Relaxed crystal structures

Ge2Te3 (P-31m), relaxed in r2SCAN+D4:
{"group": "P-31m", "cell": {"a": 6.939, "c": 7.146}, "sites": [["Ge", "2c", "1/3", "2/3", 0], ["Ge", "2e", 0, 0, 0.1689], ["Te", "6k", 0.3578, 0, 0.2656]]}

GeSbTe3 (P-31m), no spin, relaxed in r2SCAN+D4:
{"group": "P-31m", "cell": {"a": 7.278, "c": 7.245}, "sites": [["Sb", "2c", "1/3", "2/3", 0], ["Ge", "2e", 0, 0, 0.1657], ["Te", "6k", 0.34, 0, 0.2723]]}
